Relaxed structures from a DFT study of these cases:
- Sn on In's site with added H near the interface of amorphous HfO2 on amorphous In3GaZn2O8
- Sn on In's site near the interface of amorphous HfO2 on amorphous In3GaZn2O8

They can include metastable forms and reference structures, such as a clean host or a free molecule. Learned potentials proposed many of the starting structures, and made any amorphous part.

A periodic cell (Ga10HHf40In29O160SnZn20, charge +2), relaxed in r2SCAN:
261
Lattice="11 0 0 0 11 0 0 0 26.6804" pbc="T T T"
O 7.886 0.954 0.007
O 4.312 5.718 0.343
In 1.706 9.242 0.274
O 5.048 10.99 0.537
Ga 0.818 4.074 0.75
O 3.446 8.238 0.751
In 9.606 1.818 0.947
O 10.495 5.386 0.932
Zn 5.024 1.866 1.046
O 0.381 7.772 1.148
O 6.949 5.281 1.447
Zn 6.885 7.388 1.442
O 7.416 9.614 1.485
O 8.833 7.316 1.638
In 9.609 9.371 1.806
O 0.532 2.616 1.922
O 0.695 10.186 1.937
In 1.838 0.942 2.006
In 4.833 9.474 1.968
O 1.901 5.008 2.056
In 3.628 6.475 2.122
Zn 7.2 0.4 2.215
In 8.836 5.238 2.324
O 3.515 2.172 2.369
Zn 5.869 4.08 2.447
Ga 0.699 6.44 2.422
O 9.214 0.39 2.488
O 6.306 2.215 2.582
O 9.062 3.174 2.764
O 5.357 7.575 2.796
O 3.127 10.415 2.967
Zn 2.973 3.763 3.331
O 2.091 7.304 3.331
O 4.548 4.977 3.501
O 5.807 10.651 3.543
Zn 4.34 0.912 3.708
O 10.489 5.841 3.687
In 1.562 9.229 3.738
In 10.921 3.425 3.934
O 10.267 9.063 3.92
Zn 7.695 2.365 3.976
O 0.665 1.284 4.185
O 7.85 5.59 4.248
In 9.954 0.115 4.51
In 5.758 6.508 4.659
In 9.221 7.344 4.666
O 1.83 3.737 4.923
O 8.016 0.644 4.976
O 7.255 8.016 4.982
In 6.639 9.897 5.32
O 3.568 1.428 5.362
O 9.752 3.639 5.638
O 7.028 3.03 5.709
Ga 8.031 4.601 5.84
O 3.853 6.798 5.786
O 1.884 9.174 5.82
In 1.573 1.508 6.065
In 2.647 5.14 6.273
O 6.221 5.395 6.382
O 4.71 9.699 6.364
O 10.759 0.132 6.509
O 9.898 7.965 6.539
Ga 3.389 8.382 6.557
Ga 4.266 0.461 6.744
Zn 5.458 3.527 6.944
Zn 0.286 9.233 6.91
In 7.645 1.38 6.978
O 7.456 10.306 7.211
O 5.573 1.519 7.444
O 8.757 5.362 7.418
O 0.993 5.551 7.399
In 10.505 4.042 7.624
O 3.692 4.003 7.675
O 2.75 0.602 7.788
O 0.846 2.405 7.853
Ga 9.155 7.097 7.927
O 9.068 2.312 8.129
Zn 6.463 6.061 8.134
O 2.962 8.082 8.411
In 10.434 0.641 8.545
O 6.36 4.049 8.823
O 7.575 7.57 8.778
O 0.593 9.756 8.845
Zn 1.408 6.633 8.934
Zn 2.351 2.492 9.019
In 7.123 9.7 9.129
In 2.674 10.066 9.162
O 10.445 7.041 9.264
Zn 5.412 1.188 9.431
O 7.275 0.98 9.687
In 4.452 4.453 9.704
O 5.347 6.437 9.75
O 9.18 10.017 9.748
O 4.802 10.283 9.687
In 8.054 3.376 9.752
O 10.066 4.275 9.765
O 4.052 2.385 9.936
O 2.702 5.663 10.153
Ga 10.571 8.785 10.262
O 10.527 1.188 10.521
In 3.727 7.467 10.533
Ga 9.814 5.925 10.781
O 1.313 7.871 10.824
O 2.403 0.17 10.966
O 1.73 2.953 11.059
In 7.014 7.074 11.061
O 6.646 9.112 11.137
In 8.592 0.561 11.248
O 8.026 5.273 11.165
O 9.214 7.684 11.336
H 2.785 10.384 11.459
In 10.669 3.05 11.566
O 8.522 2.683 11.701
Ga 5.156 10.086 11.667
O 3.496 9.058 11.836
Zn 0.737 0.412 11.941
In 3.598 1.973 11.973
O 4.11 4.126 12.018
In 2.073 4.821 12.022
O 10.914 5.22 12.129
O 5.432 0.884 12.229
O 10.969 9.635 12.161
O 5.333 6.833 12.465
Sn 1.399 8.252 12.802
Zn 8.101 4.199 12.904
O 8.148 10.688 13.042
In 9.164 8.791 13.129
O 10.788 1.556 13.158
Ga 5.031 5.181 13.208
O 2.29 6.484 13.361
O 2.612 0.983 13.542
O 6.414 4.125 13.742
O 5.266 9.858 13.685
O 10.781 7.509 13.834
O 1.278 3.867 13.871
O 7.728 7.643 14.006
Zn 5.859 8.009 13.989
Hf 6.384 0.45 14.252
O 9.301 4.557 14.361
Hf 0.093 5.553 14.362
Zn 3.426 10.374 14.373
O 2.265 8.771 14.568
Zn 9.786 0.724 14.716
Hf 1.199 2.013 14.713
O 4.329 5.326 14.939
O 5.194 1.945 15.06
O 8.082 0.432 15.411
Hf 3.12 6.968 15.373
O 0.489 10.933 15.351
Zn 8.308 6.737 15.565
O 10.467 2.427 15.692
Hf 5.83 3.916 15.736
O 4.87 7.994 15.662
O 1.53 5.806 15.9
O 2.471 2.409 16.226
O 10.035 5.974 16.196
O 5.833 10.789 16.169
O 7.499 2.818 16.327
O 6.952 5.474 16.347
O 3.094 10.736 16.283
Hf 9.271 3.887 16.411
Hf 1.339 9.76 16.72
Hf 4.333 1.24 16.85
O 7.634 7.971 17.024
O 2.436 7.864 17.212
Hf 5.796 8.954 17.2
Hf 7.787 0.949 17.339
O 4.694 3.416 17.313
O 10.772 8.31 17.372
O 0.111 4.133 17.604
Hf 0.631 6.439 17.665
O 9.478 10.716 17.67
Hf 1.99 3.346 17.916
O 8.624 4.688 18.183
O 5.936 1.297 18.313
O 9.214 2.111 18.263
Hf 7.071 6.04 18.332
Hf 9.022 8.836 18.344
O 5.288 7.409 18.415
O 4.484 9.927 18.523
O 7.213 10.052 18.516
O 1.274 10.698 18.481
O 3.352 1.919 18.674
O 2.177 5.198 18.728
O 0.876 2.158 19.129
Hf 10.462 0.594 19.256
O 5.973 4.839 19.333
Hf 5.233 3.026 19.442
Hf 10.028 3.709 19.441
Hf 3.627 8.181 19.428
O 10.668 5.905 19.501
O 8.323 7.214 19.487
O 1.502 7.748 19.737
O 10.005 9.505 20
Hf 5.889 10.726 20.041
Hf 2.489 0.705 20.101
O 6.813 2.443 20.506
Hf 1.516 5.802 20.648
O 4.5 1.049 20.733
O 9.801 1.974 20.72
O 8.679 4.534 20.72
O 3.624 6.588 20.67
O 2.703 9.741 20.755
O 5.058 9.045 20.907
O 0.62 0.209 21.015
O 0.463 4.019 21.041
O 4.283 3.7 21.142
Hf 9.277 6.372 21.145
Hf 0.693 9.094 21.202
O 7.309 10.658 21.399
O 2.284 1.948 21.726
O 0.091 7.002 21.879
Hf 7.486 3.481 21.998
Hf 0.3 2.166 22.095
O 8.01 7.623 22.105
Hf 4.389 5.496 22.227
O 6.402 5.197 22.4
O 2.246 5.645 22.541
Hf 3.889 9.14 22.614
Hf 4.139 2.157 22.66
Hf 8.187 9.535 22.687
O 1.949 8.571 22.835
O 10.203 9.414 22.806
O 4.177 0.038 23.131
O 8.851 5.373 23.09
O 6.181 2.359 23.261
O 8.884 2.613 23.293
O 4.793 7.372 23.287
O 4.017 4.053 23.627
O 0.586 0.677 23.739
O 0.43 3.259 23.827
Hf 7.246 6.582 23.812
Hf 1.336 6.867 23.833
O 7.259 8.642 24.288
O 8.595 10.919 24.288
O 3.205 1.845 24.58
Hf 9.712 4.201 24.551
Hf 7.499 1.706 24.698
Hf 10.495 10.247 24.703
O 6.114 0.184 24.944
O 10.915 5.909 24.917
O 3.727 9.193 24.875
O 5.739 5.788 25.012
O 2.786 6.295 25.06
Hf 4.107 0.116 25.273
Hf 1.162 1.891 25.281
O 0.569 8.498 25.256
O 8.043 3.497 25.521
O 8.384 6.253 25.519
Hf 3.847 4.296 25.598
Hf 4.465 7.368 25.601
Hf 7.264 9.872 26.087
O 10.829 0.559 26.223
O 10.589 3.118 26.204
O 9.275 9.132 26.237
O 5.3 3.136 26.342
O 2.158 3.507 26.305
Zn 6.756 4.691 26.306
Hf 10.018 7.103 26.361
O 2.366 0.301 26.524
O 6.011 8.28 26.585

A periodic cell (Ga10HHf40In29O160SnZn20, charge +2), relaxed in r2SCAN:
261
Lattice="11 0 0 0 11 0 0 0 26.6804" pbc="T T T"
O 4.349 5.725 0.335
In 1.733 9.248 0.288
O 5.082 10.992 0.536
O 3.482 8.246 0.742
Ga 0.837 4.073 0.757
O 10.516 5.386 0.919
In 9.63 1.818 0.961
Zn 5.065 1.868 1.075
O 0.416 7.77 1.143
O 6.988 5.285 1.439
Zn 6.914 7.386 1.44
O 7.436 9.632 1.489
O 8.864 7.328 1.609
In 9.634 9.379 1.811
O 0.571 2.606 1.923
O 0.72 10.188 1.942
In 1.868 0.94 2.029
O 1.939 5.021 2.025
In 4.861 9.486 1.979
In 3.662 6.481 2.117
Zn 7.224 0.394 2.269
In 8.877 5.245 2.323
O 3.559 2.155 2.4
Ga 0.738 6.441 2.421
O 9.241 0.392 2.498
O 6.384 2.237 2.547
Zn 5.923 4.097 2.477
O 9.119 3.181 2.761
O 5.388 7.587 2.78
O 3.143 10.399 2.975
Zn 3.012 3.77 3.317
O 2.129 7.304 3.326
O 4.584 4.994 3.493
O 5.812 10.672 3.561
O 10.521 5.862 3.678
Zn 4.311 0.882 3.777
In 1.58 9.218 3.76
O 10.296 9.066 3.913
Zn 7.752 2.375 3.962
In 10.965 3.407 3.958
O 0.693 1.282 4.239
O 7.893 5.606 4.224
In 9.977 0.108 4.529
In 5.774 6.552 4.661
In 9.249 7.351 4.659
O 1.85 3.809 4.864
O 7.289 8.051 4.935
O 8.035 0.649 4.968
In 6.659 9.912 5.342
O 3.54 1.388 5.423
O 9.782 3.637 5.648
O 7.054 3.047 5.667
Ga 8.072 4.617 5.823
O 3.874 6.861 5.771
O 1.888 9.155 5.834
In 1.568 1.4 6.17
In 2.624 5.215 6.208
O 6.296 5.435 6.337
O 4.753 9.69 6.38
O 10.743 0.089 6.533
O 9.9 7.972 6.535
Ga 3.408 8.414 6.608
Ga 4.252 0.424 6.816
Zn 5.479 3.539 6.818
In 7.64 1.406 6.962
Zn 0.316 9.207 6.955
O 7.487 10.33 7.229
O 5.572 1.529 7.416
O 8.777 5.345 7.419
O 0.995 5.55 7.409
O 3.798 4.134 7.493
In 10.537 4.011 7.651
O 2.72 0.413 7.816
O 0.849 2.335 7.934
Ga 9.118 7.095 7.896
O 9.072 2.304 8.116
Zn 6.5 6.005 8.122
O 2.974 8.087 8.453
In 10.372 0.597 8.563
O 6.368 4.013 8.764
O 7.547 7.584 8.763
Zn 1.388 6.664 8.931
O 0.552 9.724 8.889
In 7.048 9.713 9.126
O 10.377 7.013 9.243
Zn 5.394 1.273 9.405
Zn 2.137 2.069 9.356
In 2.658 10.001 9.398
In 4.376 4.425 9.517
O 7.257 1.071 9.709
In 8.022 3.337 9.75
O 5.389 6.35 9.732
O 4.867 10.349 9.652
O 10.035 4.257 9.781
O 9.111 10.018 9.773
O 4.008 2.439 9.903
O 2.703 5.667 10.118
Ga 10.5 8.755 10.231
O 10.451 1.201 10.532
In 3.823 7.384 10.518
O 2.33 0.529 10.733
Ga 9.801 5.924 10.769
O 1.153 7.788 10.799
In 7.018 7.08 11.037
O 1.648 3.012 11.169
O 8.02 5.283 11.18
O 6.578 9.101 11.153
In 8.54 0.562 11.257
O 9.194 7.702 11.347
In 10.6 3.061 11.572
O 3.373 9.071 11.589
Ga 5.057 10.107 11.611
O 8.481 2.689 11.748
Zn 0.802 0.433 11.854
In 3.567 1.963 11.952
In 2.055 4.874 11.985
O 4.046 4.101 12.064
O 10.88 5.241 12.149
O 0.007 9.696 12.229
O 5.399 0.887 12.252
O 5.304 6.821 12.446
Sn 1.442 8.28 12.699
Zn 8.067 4.226 12.909
In 9.176 8.805 13.133
O 8.157 10.712 13.083
O 10.811 1.539 13.165
Ga 4.993 5.161 13.195
O 2.331 6.527 13.309
O 2.551 1.005 13.572
O 5.163 9.833 13.614
O 6.399 4.16 13.78
O 10.808 7.559 13.816
O 1.274 3.967 13.913
Zn 5.84 8.019 13.95
O 7.718 7.682 14.022
Hf 6.305 0.426 14.235
Hf 0.044 5.626 14.343
O 9.301 4.531 14.37
Zn 3.393 10.408 14.379
O 2.26 8.805 14.495
H 0.558 10.204 14.476
Zn 9.637 0.828 14.585
Hf 1.187 2.168 14.644
O 4.295 5.329 14.939
O 5.19 1.952 15.081
Hf 3.11 6.98 15.307
O 0.243 10.625 15.286
O 7.994 0.472 15.435
Zn 8.262 6.75 15.576
O 4.86 7.981 15.649
O 10.457 2.34 15.693
Hf 5.804 3.937 15.756
O 1.504 5.872 15.862
O 5.689 10.722 16.097
O 2.431 2.401 16.218
O 10.008 5.989 16.185
O 2.959 10.771 16.281
O 7.495 2.866 16.36
Hf 9.292 3.877 16.404
O 6.902 5.508 16.365
Hf 4.29 1.224 16.838
Hf 1.35 9.659 16.859
O 7.635 7.983 17.042
O 2.41 7.907 17.185
Hf 5.787 8.942 17.185
O 4.615 3.421 17.315
Hf 7.802 0.993 17.358
O 10.752 8.284 17.433
O 0.137 4.134 17.567
Hf 0.604 6.402 17.654
O 9.497 10.739 17.689
Hf 2.03 3.343 17.919
O 8.656 4.716 18.156
O 5.925 1.302 18.271
O 9.229 2.14 18.265
Hf 7.086 6.045 18.342
O 5.293 7.413 18.426
Hf 9.004 8.859 18.373
O 4.48 9.93 18.512
O 7.205 10.082 18.487
O 1.271 10.664 18.543
O 3.347 1.887 18.675
O 2.173 5.215 18.706
O 0.881 2.16 19.12
Hf 10.459 0.611 19.29
O 5.987 4.817 19.303
Hf 5.233 3.017 19.441
Hf 10.053 3.73 19.439
O 10.685 5.905 19.5
O 8.335 7.226 19.499
Hf 3.675 8.192 19.484
O 1.548 7.77 19.763
O 10.003 9.524 20.025
Hf 5.895 10.738 20.033
Hf 2.494 0.719 20.14
O 6.828 2.423 20.479
Hf 1.543 5.817 20.649
O 4.512 1.058 20.733
O 9.802 2 20.726
O 8.68 4.544 20.691
O 3.657 6.562 20.667
O 2.721 9.768 20.792
O 5.069 9.051 20.91
O 0.618 0.229 21.041
O 0.479 4.03 21.039
O 4.307 3.702 21.143
Hf 9.297 6.373 21.157
Hf 0.708 9.105 21.22
O 7.323 10.644 21.376
O 2.293 1.968 21.745
O 0.116 7.009 21.87
Hf 7.511 3.468 21.978
Hf 0.301 2.184 22.12
O 8.032 7.626 22.103
Hf 4.418 5.5 22.247
O 6.433 5.19 22.392
O 2.268 5.652 22.54
Hf 3.903 9.157 22.645
Hf 4.16 2.166 22.674
Hf 8.212 9.539 22.682
O 1.969 8.579 22.848
O 10.228 9.407 22.814
O 4.201 0.056 23.137
O 8.888 5.376 23.072
O 6.208 2.358 23.241
O 8.919 2.622 23.278
O 4.814 7.38 23.279
O 4.042 4.055 23.634
O 0.599 0.69 23.745
O 0.453 3.275 23.839
Hf 7.279 6.583 23.814
Hf 1.363 6.87 23.845
O 7.287 8.648 24.281
O 8.624 10.928 24.267
O 3.226 1.853 24.586
Hf 9.729 4.219 24.562
Hf 7.53 1.707 24.691
Hf 10.516 10.25 24.713
O 6.14 0.194 24.939
O 10.946 5.914 24.92
O 3.764 9.205 24.872
O 5.769 5.794 25.002
O 2.817 6.301 25.058
Hf 4.135 0.131 25.289
Hf 1.181 1.893 25.294
O 0.596 8.504 25.261
O 8.049 3.509 25.497
O 8.427 6.244 25.498
Hf 3.863 4.298 25.608
Hf 4.5 7.374 25.606
Hf 7.287 9.886 26.094
O 10.857 0.555 26.23
O 10.6 3.115 26.207
O 9.297 9.143 26.232
O 5.308 3.13 26.345
O 2.173 3.511 26.303
Zn 6.759 4.679 26.312
Hf 10.046 7.114 26.366
O 2.395 0.308 26.531
O 6.051 8.28 26.575
O 7.93 0.959 26.66

A periodic cell (Ga10HHf40In29O160SnZn20, charge +2), relaxed in HSE06:
261
Lattice="11 0 0 0 11 0 0 0 26.6804" pbc="T T T"
O 4.345 5.78 0.334
In 1.722 9.243 0.273
O 5.061 0.027 0.539
O 3.48 8.286 0.726
Ga 0.826 4.079 0.754
O 10.503 5.393 0.917
In 9.64 1.825 0.957
Zn 5.064 1.89 1.105
O 0.416 7.779 1.126
O 7.023 5.311 1.43
Zn 6.906 7.399 1.43
O 7.43 9.667 1.475
O 8.861 7.357 1.586
In 9.609 9.403 1.793
In 1.892 0.942 1.932
O 0.593 2.593 1.914
O 0.692 10.212 1.902
O 1.939 5.065 1.968
In 4.849 9.518 1.964
In 3.657 6.529 2.111
Zn 7.204 0.417 2.28
In 8.89 5.262 2.339
O 3.553 2.151 2.419
Zn 5.93 4.137 2.448
Ga 0.73 6.454 2.409
O 9.224 0.414 2.483
O 6.425 2.284 2.527
O 9.158 3.204 2.773
O 5.377 7.627 2.768
O 3.107 10.41 2.922
Zn 3.013 3.814 3.244
O 2.114 7.347 3.288
O 4.593 5.037 3.458
O 5.763 10.704 3.554
O 10.49 5.948 3.658
In 1.529 9.247 3.686
Zn 4.212 0.857 3.823
O 10.252 9.099 3.892
Zn 7.753 2.423 3.968
In 10.986 3.358 3.983
O 7.885 5.621 4.235
O 0.64 1.283 4.298
In 9.922 0.122 4.507
In 9.215 7.384 4.632
O 1.845 3.944 4.75
In 5.755 6.576 4.657
O 7.263 8.084 4.896
O 7.99 0.665 4.954
In 6.609 9.926 5.316
O 3.451 1.32 5.485
O 9.785 3.656 5.636
O 7.056 3.079 5.69
O 3.821 6.897 5.702
O 1.838 9.29 5.744
Ga 8.076 4.639 5.834
In 1.507 1.133 6.222
In 2.61 5.229 6.161
O 6.306 5.502 6.349
O 4.719 9.694 6.351
O 10.626 0.03 6.524
O 9.888 7.877 6.53
Ga 3.327 8.457 6.525
Ga 4.235 0.405 6.876
In 7.612 1.405 6.946
Zn 5.491 3.586 6.855
Zn 0.271 9.166 6.903
O 7.413 10.341 7.21
O 5.547 1.559 7.394
O 1.007 5.461 7.412
O 3.817 4.25 7.491
O 8.78 5.26 7.464
In 10.557 3.938 7.629
O 2.719 0.31 7.898
O 0.822 2.224 7.924
Ga 9.137 6.991 7.899
O 9.063 2.275 8.094
Zn 6.4 6.04 8.157
O 2.8 8.099 8.287
In 10.326 0.569 8.566
O 6.326 4.068 8.81
Zn 1.493 6.664 8.84
O 7.572 7.541 8.769
O 0.472 9.72 8.811
In 6.994 9.674 9.084
O 10.431 6.96 9.249
Zn 2.148 1.93 9.321
Zn 5.383 1.305 9.389
In 4.303 4.473 9.519
In 2.621 9.83 9.485
O 4.934 10.375 9.605
O 7.251 1.169 9.689
In 8.01 3.347 9.705
O 9.039 10.01 9.749
O 10.03 4.225 9.772
O 5.311 6.395 9.82
O 3.978 2.468 9.881
Ga 10.42 8.721 10.078
O 2.642 5.747 10.214
O 10.426 1.1 10.565
O 2.301 0.453 10.736
Ga 9.824 5.895 10.78
O 1.082 8.18 10.88
In 7.046 7.074 10.986
In 3.868 7.189 11.085
O 6.593 9.069 11.137
In 8.467 0.579 11.228
O 1.647 2.972 11.157
O 8.052 5.311 11.196
O 9.243 7.733 11.338
In 10.598 3.004 11.502
O 3.481 9.108 11.551
Ga 5.101 10.119 11.558
O 8.487 2.701 11.705
Zn 0.789 0.389 11.904
In 3.549 1.933 11.905
In 2.024 4.807 12.029
O 4.035 4.108 12.061
O 5.385 0.881 12.23
O 10.885 5.198 12.156
O 5.423 6.751 12.545
Sn 1.317 8.284 12.828
O 0.036 9.848 12.84
Zn 8.053 4.191 12.896
O 8.074 10.714 13.022
O 2.546 6.643 13.106
In 9.16 8.84 13.121
O 10.831 1.627 13.17
Ga 5.001 5.082 13.247
O 2.58 1.012 13.554
O 5.191 9.844 13.642
O 6.396 4.072 13.796
O 10.769 7.418 13.801
O 1.333 3.983 13.938
Zn 5.9 8.051 13.991
O 7.771 7.741 14.082
Hf 6.334 0.424 14.222
Zn 3.391 10.395 14.349
O 9.232 4.502 14.404
Hf 10.979 5.52 14.369
H 0.429 10.345 14.457
Zn 9.682 0.942 14.602
O 2.256 8.764 14.562
Hf 1.235 2.147 14.655
O 4.306 5.308 14.965
O 5.195 1.925 15.102
Hf 3.146 6.989 15.33
O 0.394 10.796 15.327
O 8.054 0.492 15.388
Zn 8.277 6.736 15.597
O 10.514 2.425 15.695
O 4.891 7.977 15.669
Hf 5.822 3.903 15.784
O 1.493 5.913 15.8
O 2.457 2.371 16.242
O 10.004 5.942 16.214
O 5.824 10.748 16.154
O 3.065 10.725 16.279
O 7.487 2.827 16.388
O 6.933 5.471 16.383
Hf 9.268 3.856 16.461
Hf 1.41 9.66 16.827
Hf 4.334 1.206 16.866
O 7.648 7.958 17.067
O 2.45 7.877 17.187
Hf 5.813 8.942 17.213
Hf 7.8 0.94 17.335
O 4.645 3.391 17.333
O 10.79 8.28 17.404
O 0.155 4.137 17.591
Hf 0.626 6.383 17.637
O 9.488 10.718 17.687
Hf 2.041 3.326 17.928
O 9.252 2.124 18.23
O 8.66 4.701 18.199
O 5.952 1.283 18.315
Hf 7.092 6.042 18.36
O 5.321 7.412 18.447
Hf 9.04 8.836 18.372
O 4.504 9.92 18.527
O 7.225 10.05 18.511
O 1.3 10.668 18.509
O 3.372 1.888 18.69
O 2.187 5.212 18.687
O 0.906 2.146 19.118
Hf 10.484 0.6 19.265
O 5.99 4.812 19.304
Hf 10.068 3.716 19.45
Hf 5.254 3.008 19.467
O 10.707 5.913 19.5
O 8.355 7.216 19.507
Hf 3.699 8.182 19.507
O 1.579 7.77 19.774
O 10.038 9.518 20.005
Hf 5.909 10.73 20.043
Hf 2.511 0.715 20.141
O 6.844 2.447 20.508
Hf 1.558 5.818 20.641
O 4.529 1.056 20.742
O 9.835 1.983 20.703
O 8.713 4.533 20.714
O 3.667 6.543 20.668
O 2.737 9.766 20.795
O 5.077 9.045 20.925
O 0.639 0.223 21.019
O 0.501 4.023 21.023
O 4.326 3.702 21.166
Hf 9.316 6.367 21.159
Hf 0.727 9.104 21.218
O 7.34 10.64 21.374
O 2.307 1.962 21.742
O 0.132 7.009 21.869
Hf 7.507 3.501 22.003
Hf 0.318 2.179 22.107
O 8.059 7.624 22.109
Hf 4.412 5.504 22.27
O 6.43 5.22 22.398
O 2.268 5.656 22.538
Hf 4.171 2.171 22.684
Hf 3.908 9.169 22.655
Hf 8.226 9.537 22.678
O 1.977 8.582 22.846
O 10.24 9.414 22.804
O 4.219 0.065 23.142
O 8.88 5.373 23.069
O 6.214 2.373 23.256
O 8.919 2.632 23.275
O 4.806 7.392 23.282
O 0.6 0.701 23.726
O 4.045 4.058 23.654
O 0.443 3.277 23.827
Hf 7.284 6.595 23.814
Hf 1.363 6.877 23.84
O 7.298 8.655 24.272
O 8.633 10.924 24.252
O 3.222 1.846 24.584
Hf 9.725 4.234 24.565
Hf 7.552 1.709 24.679
Hf 10.526 10.262 24.702
O 6.151 0.208 24.947
O 10.949 5.925 24.917
O 3.768 9.222 24.861
O 5.77 5.819 25.004
O 2.824 6.317 25.049
O 0.601 8.518 25.25
Hf 4.142 0.141 25.289
Hf 1.178 1.915 25.27
O 8.04 3.518 25.478
O 8.438 6.242 25.482
Hf 3.849 4.343 25.623
Hf 4.505 7.4 25.605
Hf 7.305 9.902 26.083
O 10.861 0.581 26.202
O 10.595 3.127 26.208
O 9.309 9.159 26.223
O 2.163 3.521 26.292
Zn 6.761 4.688 26.308
O 5.273 3.196 26.408
Hf 10.04 7.121 26.372
O 2.386 0.298 26.514
O 7.96 0.972 26.635
O 6.056 8.31 26.561
